Relaxed surfaces of Pt2AlSi3 (P-4m2)

Miller indices refer to the conventional cell with roughly a = 4.1 Å, c = 5.8 Å. A slab's termination, or an adsorbate's site, needn't be the most stable one. Unless it was free, the lattice is the bulk crystal's, which may come from another functional.

A (101) slab (5 Al, 10 Pt and 15 Si atoms), relaxed in r2SCAN with the first 10 atoms held:
30
Lattice="4.0782 0 0 0 7.0745 0 0 0 29.2158" pbc="T T F"
Si 0 0.011 12.109
Si 2.039 3.548 12.109
Al 0 2.373 13.775
Si 2.039 5.91 13.775
Pt 2.039 3.587 14.631
Pt 0 7.057 14.584
Si 2.039 1.197 15.441
Si 0 4.734 15.441
Al 0 0.022 17.107
Si 2.039 3.559 17.107
Al 0 0.023 7.235
Si 2.039 3.553 7.21
Pt 0 4.7 7.926
Pt 2.039 1.243 8.039
Si 0 2.395 8.769
Si 2.039 5.904 8.76
Al 0 4.732 10.421
Si 2.039 1.178 10.461
Pt 0 2.333 11.26
Pt 2.039 5.938 11.314
Pt 0 4.698 17.904
Pt 2.039 1.241 17.975
Si 0 2.38 18.805
Si 2.039 5.919 18.76
Al 0 4.747 20.429
Si 2.039 1.218 20.462
Pt 2.039 5.969 21.231
Pt 0 2.358 21.263
Si 2.039 3.588 21.89
Si 0 0.015 21.965

A (100) slab (8 Al, 16 Pt and 24 Si atoms), relaxed in r2SCAN:
48
Lattice="4.0782 0 0 0 11.5614 0 0 0 30.5329" pbc="T T F"
Si 0 2.852 7.268
Al 0 0.063 7.352
Pt 2.039 1.523 7.402
Pt 0 4.508 9.089
Si 2.039 8.449 9.081
Pt 0 9.881 9.139
Si 2.039 11.378 9.145
Si 2.039 3.11 9.172
Si 2.039 5.976 9.154
Pt 2.039 1.5 11.09
Si 0 2.939 11.065
Al 0 11.523 11.1
Al 0 5.811 11.224
Si 0 8.63 11.217
Pt 2.039 7.281 11.362
Si 2.039 0.038 13.17
Si 2.039 2.828 13.193
Pt 0 4.205 13.19
Pt 0 10.127 13.214
Si 2.039 5.719 13.27
Si 2.039 8.725 13.293
Al 0 5.756 15.229
Pt 2.039 1.469 15.251
Si 0 2.884 15.28
Pt 2.039 7.25 15.281
Si 0 8.664 15.252
Al 0 11.537 15.303
Si 2.039 2.944 17.24
Pt 0 4.347 17.319
Si 2.039 8.609 17.34
Pt 0 9.986 17.343
Si 2.039 11.5 17.263
Si 2.039 5.819 17.363
Pt 2.039 1.5 19.171
Al 0 0.031 19.309
Si 0 2.849 19.316
Al 0 5.743 19.433
Pt 2.039 7.281 19.443
Si 0 8.719 19.467
Si 2.039 0.196 21.379
Pt 0 4.1 21.394
Si 2.039 5.598 21.388
Si 2.039 8.891 21.361
Pt 0 10.289 21.444
Si 2.039 2.668 21.452
Pt 2.039 7.304 23.131
Al 0 5.844 23.181
Si 0 8.633 23.265

A (201) slab (6 Al, 12 Pt and 18 Si atoms), relaxed in r2SCAN with the first 14 atoms held:
36
Lattice="4.0782 0 0 0 12.2596 0 0 0 25.7579" pbc="T T F"
Si 2.039 0.691 10.956
Si 0 6.821 10.956
Pt 0 2.015 11.423
Si 2.039 3.417 11.917
Al 0 9.546 11.917
Pt 2.039 10.948 12.412
Si 0 0.012 12.879
Si 2.039 6.142 12.879
Pt 0 7.467 13.346
Al 0 2.738 13.84
Si 2.039 8.868 13.84
Pt 2.039 4.14 14.335
Si 0 5.464 14.802
Si 2.039 11.594 14.802
Si 2.039 2.234 7.304
Pt 0 3.601 7.688
Si 2.039 5.005 8.095
Al 0 10.98 8.263
Pt 2.039 0.16 8.626
Si 0 1.518 8.946
Si 2.039 7.405 8.893
Pt 0 8.764 9.455
Si 2.039 10.189 9.947
Al 0 4.163 10.043
Pt 2.039 5.505 10.59
Pt 0 0.64 15.189
Si 2.039 1.995 15.691
Al 0 8.242 15.777
Pt 2.039 9.629 16.242
Si 2.039 4.807 16.727
Si 0 10.936 16.862
Pt 0 6.11 17.178
Si 2.039 7.471 17.47
Al 0 1.181 17.705
Pt 2.039 2.733 17.957
Si 0 3.98 18.428

A (112) slab (6 Al, 12 Pt and 18 Si atoms), relaxed in r2SCAN:
36
Lattice="5.7675 0 0 0 8.1658 0 0 0 24.4849" pbc="T T F"
Si 0.158 0.018 7.079
Si 2.704 0.053 7.051
Al 0.088 4.114 7.087
Si 2.85 4.096 7.093
Pt 4.362 2.012 7.191
Pt 4.293 6.209 7.223
Al 2.871 2.085 9.134
Si 2.853 6.139 9.142
Si 0 6.197 9.106
Si 0.022 2.035 9.152
Pt 1.418 4.153 9.265
Pt 1.466 8.162 9.252
Pt 4.327 6.114 11.134
Pt 4.322 2.103 11.222
Si 2.881 4.107 11.233
Si 5.759 4.108 11.238
Si 2.886 0.029 11.252
Al 5.762 0.024 11.26
Si 2.875 2.058 13.247
Si 0.003 6.138 13.233
Al 2.878 6.143 13.225
Si 5.765 2.059 13.252
Pt 1.439 4.064 13.262
Pt 1.443 0.052 13.351
Pt 4.302 2.014 15.22
Pt 4.35 6.171 15.232
Si 5.737 0.027 15.343
Si 2.906 4.131 15.333
Al 5.755 4.081 15.351
Si 2.883 8.135 15.379
Pt 1.478 4.155 17.294
Pt 1.409 8.123 17.262
Al 2.971 2.052 17.398
Si 5.734 2.07 17.391
Si 3.042 6.149 17.406
Si 5.587 6.113 17.434
